Relaxed structures from a DFT study of Al on Ge's site in Ge4Se3S (P-1)

They can include metastable forms and reference structures, such as a clean host or a free molecule. Learned potentials proposed many of the starting structures, and made any amorphous part.

A periodic cell (AlGe31S8Se24, charge -1), relaxed in HSE06:
64
Lattice="-11.7588 0.0165 -0.0215 3.5389 -2.9523 -10.8487 -3.7098 -11.5476 0.0072" pbc="T T T"
Ge -11.88 -13.44 -9.562
Ge -5.906 -13.488 -9.462
Ge -9.331 -10.598 -9.465
Ge -6.964 -7.675 -9.549
Ge -1.071 -7.607 -9.5
Ge -4.58 -4.811 -9.49
Ge 1.292 -4.684 -9.48
Se -8.451 -13.833 -9.317
Ge -3.368 -10.675 -9.294
Se -9.443 -8.064 -9.252
Se -7.093 -5.151 -9.275
Se -2.549 -13.781 -9.159
Se -5.905 -10.933 -9.23
Se -0.088 -10.91 -9.207
Se -3.541 -8.097 -9.208
Se -1.221 -5.077 -9.231
S -8.826 -10.979 -7.119
Se -6.537 -8.017 -7.053
S -4.161 -5.162 -7.121
S -9.964 -5.132 -7.126
Se -7.656 -2.225 -7.071
Se -0.613 -7.929 -7.02
Se -1.944 -2.19 -7.01
S -2.878 -10.804 -6.885
Ge -6.47 -10.572 -6.78
Ge -9.87 -7.5 -6.773
Ge -4.036 -7.542 -6.753
Ge -7.602 -4.74 -6.789
Ge -5.06 -1.861 -6.819
Ge -12.282 -10.466 -6.704
Ge -1.791 -4.653 -6.748
Ge -2.762 -13.009 -5.942
Ge -3.145 -1.209 -4.264
Ge -4.334 -9.673 -4.18
Ge -11.305 -3.969 -4.156
Ge -10.225 -9.714 -4.15
Ge -7.908 -6.951 -4.149
Ge -2.026 -6.918 -4.148
Ge -5.465 -3.976 -4.149
Al -8.909 -1.231 -4.14
Se -10.209 -12.259 -3.892
Se -4.323 -12.251 -3.882
Se -11.262 -6.496 -3.85
S -7.854 -9.346 -3.771
S -1.967 -9.314 -3.787
Se -5.39 -6.512 -3.832
S -8.93 -3.591 -3.813
S -3.084 -3.591 -3.81
Se -10.762 -9.361 -1.667
Se -4.86 -9.382 -1.685
Se -8.342 -6.473 -1.656
Se -11.849 -3.577 -1.673
Se -5.974 -3.584 -1.667
Se -9.451 -0.662 -1.741
Se -3.542 -0.709 -1.732
Se -2.474 -6.443 -1.647
Ge -8.491 -3.939 -1.453
Ge -13.288 -9.687 -1.434
Ge -7.369 -9.75 -1.39
Ge -2.616 -3.909 -1.421
Ge -6.044 -1.052 -1.385
Ge -4.959 -6.858 -1.33
Ge -10.832 -6.844 -1.345
Ge -0.141 -1.08 -1.328

A periodic cell (AlGe31S8Se24, charge +1), relaxed in DD-RSH-CAM:
64
Lattice="-11.7588 0.0165 -0.0215 3.5389 -2.9523 -10.8487 -3.7098 -11.5476 0.0072" pbc="T T T"
Ge -1.087 -7.652 -9.559
Ge -11.729 -13.406 -9.529
Ge -5.889 -13.418 -9.533
Ge -3.434 -10.57 -9.478
Ge -9.326 -10.527 -9.467
Ge -6.968 -7.638 -9.52
Ge -4.503 -4.802 -9.371
Ge 1.362 -4.805 -9.441
Se -2.481 -13.811 -9.27
Se -3.584 -8.03 -9.251
Se -1.164 -5.119 -9.259
Se -5.961 -10.901 -9.227
Se -0.088 -10.889 -9.246
Se -9.469 -8.001 -9.225
Se -7.035 -5.117 -9.163
Se -8.352 -13.801 -9.084
S -8.891 -10.876 -7.079
S -2.977 -10.931 -7.114
S -9.979 -5.113 -7.087
Se -6.531 -7.993 -7.013
Se -0.683 -7.967 -7.043
S -4.043 -5.185 -7.022
Se -7.627 -2.173 -7.017
Se -1.684 -2.247 -7.018
Ge -2.871 -13.356 -6.792
Ge -0.597 -10.506 -6.773
Ge -8.856 -13.226 -6.669
Ge -6.493 -10.516 -6.745
Ge -3.994 -7.6 -6.729
Ge -9.922 -7.52 -6.727
Ge -1.642 -4.817 -6.748
Ge -7.602 -4.722 -6.702
Ge -2.976 -1.404 -4.549
Ge -4.156 -9.801 -4.191
Ge -7.946 -6.952 -4.199
Ge -1.983 -6.93 -4.153
Ge -5.44 -4.072 -4.247
Ge -10.412 -9.605 -4.096
Ge 0.331 -3.935 -4.076
Se -3.684 -12.319 -3.865
Se -10.581 -12.17 -3.928
S -7.987 -9.34 -3.852
Se -5.407 -6.582 -3.879
S -3.039 -3.701 -3.9
Se -11.251 -6.454 -3.826
S -9.07 -3.442 -3.769
S -1.849 -9.333 -3.735
Al -9.211 -1.196 -3.478
Se -3.559 -0.747 -1.974
Se -5.972 -3.59 -1.752
Se -4.875 -9.451 -1.73
Se -2.481 -6.458 -1.66
Se -8.346 -6.441 -1.679
Se -10.79 -9.302 -1.573
Se -11.897 -3.563 -1.599
Ge -7.404 -9.797 -1.539
Ge -2.667 -3.907 -1.459
Ge -6.028 -1.068 -1.479
Ge -4.972 -6.912 -1.373
Ge -8.468 -3.94 -1.382
Ge -13.309 -9.523 -1.34
Ge -10.838 -6.768 -1.303
Ge -0.22 -1.043 -1.285
Se -9.455 -0.564 -1.205

A periodic cell (AlGe31S8Se24, net moment 1 μB), relaxed in DD-RSH-CAM:
64
Lattice="-11.7588 0.0165 -0.0215 3.5389 -2.9523 -10.8487 -3.7098 -11.5476 0.0072" pbc="T T T"
Ge -11.767 -13.406 -9.498
Ge -5.849 -13.441 -9.495
Ge -6.971 -7.654 -9.546
Ge -1.081 -7.652 -9.496
Ge -9.348 -10.578 -9.442
Ge -3.433 -10.576 -9.431
Ge -4.505 -4.81 -9.442
Ge 1.354 -4.77 -9.424
Se -7.035 -5.119 -9.25
Se -8.362 -13.822 -9.238
Se -5.957 -10.905 -9.232
Se -9.469 -8.041 -9.226
Se -3.583 -8.035 -9.216
Se -1.166 -5.113 -9.202
Se -2.485 -13.797 -9.105
Se -0.097 -10.912 -9.103
S -8.851 -10.932 -7.081
S -9.942 -5.147 -7.082
S -4.075 -5.137 -7.066
S -3.027 -10.883 -7.027
Se -6.546 -7.99 -7.037
Se -0.676 -7.987 -6.981
Se -7.599 -2.24 -6.995
Se -1.752 -2.199 -6.977
Ge -8.772 -13.34 -6.737
Ge -6.479 -10.537 -6.741
Ge -9.907 -7.549 -6.727
Ge -4.027 -7.548 -6.719
Ge -7.557 -4.79 -6.746
Ge -1.694 -4.748 -6.704
Ge -2.916 -13.253 -6.573
Ge -0.676 -10.545 -6.59
Al -8.846 -1.287 -4.257
Ge -10.242 -9.711 -4.161
Ge -7.913 -6.941 -4.168
Ge -5.43 -3.964 -4.158
Ge -3.107 -1.169 -4.181
Ge -4.383 -9.71 -4.131
Ge -2.058 -6.909 -4.141
Ge 0.415 -3.965 -4.149
Se -10.168 -12.258 -3.902
Se -11.286 -6.477 -3.853
S -8.955 -3.586 -3.875
Se -4.31 -12.261 -3.844
S -7.866 -9.344 -3.802
S -2.005 -9.309 -3.805
Se -5.391 -6.506 -3.839
S -3.055 -3.579 -3.796
Se -9.448 -0.657 -1.877
Se -10.774 -9.361 -1.674
Se -8.358 -6.431 -1.67
Se -11.843 -3.578 -1.674
Se -5.972 -3.584 -1.668
Se -3.566 -0.671 -1.674
Se -4.901 -9.365 -1.634
Se -2.484 -6.442 -1.632
Ge -13.292 -9.705 -1.465
Ge -8.498 -3.893 -1.472
Ge -7.423 -9.691 -1.424
Ge -2.613 -3.905 -1.414
Ge -6.068 -1.054 -1.375
Ge -0.145 -1.066 -1.355
Ge -10.852 -6.83 -1.345
Ge -4.983 -6.833 -1.328

A periodic cell (AlGe31S8Se24, charge -1), relaxed in DD-RSH-CAM:
64
Lattice="-11.7588 0.0165 -0.0215 3.5389 -2.9523 -10.8487 -3.7098 -11.5476 0.0072" pbc="T T T"
Ge -6.984 -7.686 -9.551
Ge -5.865 -13.491 -9.49
Ge -11.831 -13.403 -9.54
Ge -1.061 -7.621 -9.467
Ge -4.546 -4.828 -9.484
Ge -9.372 -10.593 -9.441
Ge -3.377 -10.634 -9.353
Ge 1.323 -4.673 -9.432
Se -8.403 -13.844 -9.318
Se -7.067 -5.157 -9.274
Se -5.911 -10.934 -9.25
Se -9.472 -8.054 -9.223
Se -3.554 -8.069 -9.213
Se -1.197 -5.073 -9.224
Se -0.104 -10.918 -9.074
Se -2.507 -13.748 -9.04
S -8.816 -10.992 -7.1
S -4.134 -5.166 -7.102
S -9.952 -5.126 -7.095
Se -7.583 -2.253 -7.061
Se -6.538 -8.024 -7.05
Se -0.659 -7.909 -6.971
Se -1.888 -2.188 -7.008
S -2.996 -10.833 -6.91
Ge -6.458 -10.581 -6.779
Ge -7.568 -4.77 -6.774
Ge -5.012 -1.87 -6.805
Ge -4.034 -7.556 -6.741
Ge -9.917 -7.509 -6.723
Ge -1.763 -4.683 -6.735
Ge -12.434 -10.509 -6.497
Ge -2.857 -13.113 -6.186
Al -8.918 -1.201 -4.296
Ge -10.206 -9.73 -4.152
Ge -4.354 -9.71 -4.196
Ge -7.91 -6.936 -4.159
Ge -2.026 -6.917 -4.202
Ge -11.309 -3.96 -4.169
Ge -3.141 -1.186 -4.231
Ge -5.456 -3.969 -4.149
Se -10.187 -12.263 -3.888
Se -4.319 -12.276 -3.886
S -1.968 -9.322 -3.852
Se -11.264 -6.491 -3.866
S -8.939 -3.556 -3.862
S -7.84 -9.335 -3.78
Se -5.394 -6.508 -3.821
S -3.076 -3.577 -3.805
Se -9.446 -0.657 -1.828
Se -10.764 -9.356 -1.672
Se -4.854 -9.387 -1.677
Se -2.465 -6.459 -1.66
Se -8.356 -6.437 -1.661
Se -11.845 -3.574 -1.675
Se -5.985 -3.577 -1.665
Se -3.547 -0.691 -1.696
Ge -13.289 -9.702 -1.475
Ge -8.512 -3.893 -1.485
Ge -7.374 -9.722 -1.402
Ge -2.612 -3.924 -1.42
Ge -6.058 -1.043 -1.374
Ge -4.944 -6.861 -1.314
Ge -10.848 -6.828 -1.347
Ge -0.131 -1.062 -1.345

A periodic cell (AlGe31S8Se24, charge -1), relaxed in HSE06:
64
Lattice="-11.7588 0.0165 -0.0215 3.5389 -2.9523 -10.8487 -3.7098 -11.5476 0.0072" pbc="T T T"
Ge -5.891 -13.497 -9.463
Ge -11.868 -13.432 -9.55
Ge -9.34 -10.594 -9.455
Ge -6.969 -7.682 -9.544
Ge -1.063 -7.615 -9.485
Ge -4.572 -4.812 -9.489
Ge 1.306 -4.676 -9.461
Se -8.44 -13.834 -9.318
Ge -3.376 -10.661 -9.311
Se -7.088 -5.157 -9.275
Se -5.909 -10.939 -9.23
Se -0.092 -10.909 -9.174
Se -9.455 -8.058 -9.245
Se -3.546 -8.087 -9.212
Se -1.212 -5.083 -9.226
Se -2.534 -13.772 -9.11
S -8.827 -10.98 -7.114
Se -6.535 -8.014 -7.051
S -4.158 -5.164 -7.123
S -9.96 -5.134 -7.119
Se -7.633 -2.235 -7.068
Se -0.62 -7.922 -7.004
Se -1.943 -2.192 -7.012
S -2.906 -10.805 -6.892
Ge -6.469 -10.571 -6.781
Ge -9.875 -7.506 -6.763
Ge -4.033 -7.545 -6.755
Ge -7.591 -4.753 -6.79
Ge -1.786 -4.657 -6.75
Ge -5.045 -1.866 -6.818
Ge -12.318 -10.466 -6.668
Ge -2.768 -13.026 -5.996
Ge -4.337 -9.684 -4.178
Ge -2.031 -6.916 -4.154
Ge -11.309 -3.973 -4.155
Al -8.907 -1.221 -4.193
Ge -3.146 -1.201 -4.247
Ge -10.219 -9.714 -4.147
Ge -7.913 -6.946 -4.145
Ge -5.461 -3.973 -4.144
Se -10.198 -12.257 -3.899
Se -4.321 -12.263 -3.889
Se -11.267 -6.502 -3.851
S -7.847 -9.344 -3.771
S -1.965 -9.316 -3.801
Se -5.395 -6.512 -3.831
S -8.935 -3.589 -3.827
S -3.081 -3.587 -3.801
Se -9.451 -0.662 -1.772
Se -10.764 -9.362 -1.67
Se -4.859 -9.382 -1.683
Se -8.342 -6.465 -1.653
Se -11.848 -3.575 -1.675
Se -5.979 -3.582 -1.669
Se -3.546 -0.703 -1.718
Se -2.47 -6.451 -1.645
Ge -8.5 -3.927 -1.466
Ge -13.291 -9.694 -1.447
Ge -7.372 -9.74 -1.396
Ge -2.615 -3.916 -1.42
Ge -6.055 -1.048 -1.393
Ge -4.958 -6.856 -1.335
Ge -10.836 -6.841 -1.35
Ge -0.141 -1.072 -1.347

A periodic cell (AlGe31S8Se24, charge -1), relaxed in DD-RSH-CAM:
64
Lattice="-11.7588 0.0165 -0.0215 3.5389 -2.9523 -10.8487 -3.7098 -11.5476 0.0072" pbc="T T T"
Ge -11.876 -13.437 -9.579
Ge -6.969 -7.679 -9.556
Ge -5.903 -13.492 -9.467
Ge -9.325 -10.599 -9.47
Ge -1.072 -7.621 -9.509
Ge -4.576 -4.816 -9.493
Ge 1.289 -4.68 -9.487
Se -8.451 -13.834 -9.315
Ge -3.355 -10.679 -9.304
Se -9.452 -8.061 -9.251
Se -7.093 -5.151 -9.273
Se -2.55 -13.77 -9.171
Se -5.897 -10.935 -9.231
Se -0.084 -10.912 -9.198
Se -3.547 -8.098 -9.208
Se -1.226 -5.088 -9.231
S -8.836 -10.979 -7.112
Se -6.536 -8.014 -7.052
S -4.158 -5.165 -7.117
S -9.97 -5.131 -7.127
Se -7.66 -2.216 -7.082
Se -0.613 -7.924 -7.017
Se -1.929 -2.174 -7.003
S -2.891 -10.808 -6.884
Ge -6.478 -10.572 -6.776
Ge -9.871 -7.502 -6.759
Ge -7.608 -4.737 -6.778
Ge -5.056 -1.859 -6.807
Ge -12.296 -10.465 -6.69
Ge -4.034 -7.546 -6.74
Ge -1.791 -4.646 -6.742
Ge -2.77 -13.014 -5.937
Ge -3.149 -1.209 -4.28
Ge -10.22 -9.716 -4.156
Ge -4.329 -9.678 -4.187
Ge -7.912 -6.956 -4.159
Ge -2.03 -6.916 -4.165
Ge -11.299 -3.975 -4.16
Ge -5.463 -3.975 -4.158
Al -8.914 -1.224 -4.145
Se -10.211 -12.261 -3.886
Se -4.327 -12.262 -3.878
Se -11.264 -6.507 -3.854
S -7.849 -9.351 -3.777
S -1.958 -9.312 -3.796
Se -5.393 -6.514 -3.828
S -8.926 -3.582 -3.814
S -3.08 -3.591 -3.818
Se -10.768 -9.359 -1.669
Se -4.86 -9.383 -1.689
Se -8.332 -6.466 -1.655
Se -11.849 -3.569 -1.673
Se -5.974 -3.591 -1.663
Se -9.448 -0.661 -1.742
Se -3.535 -0.709 -1.735
Se -2.467 -6.449 -1.647
Ge -13.295 -9.683 -1.43
Ge -7.372 -9.747 -1.382
Ge -8.494 -3.934 -1.444
Ge -2.62 -3.91 -1.422
Ge -6.037 -1.055 -1.373
Ge -4.953 -6.859 -1.318
Ge -10.826 -6.838 -1.339
Ge -0.141 -1.073 -1.31
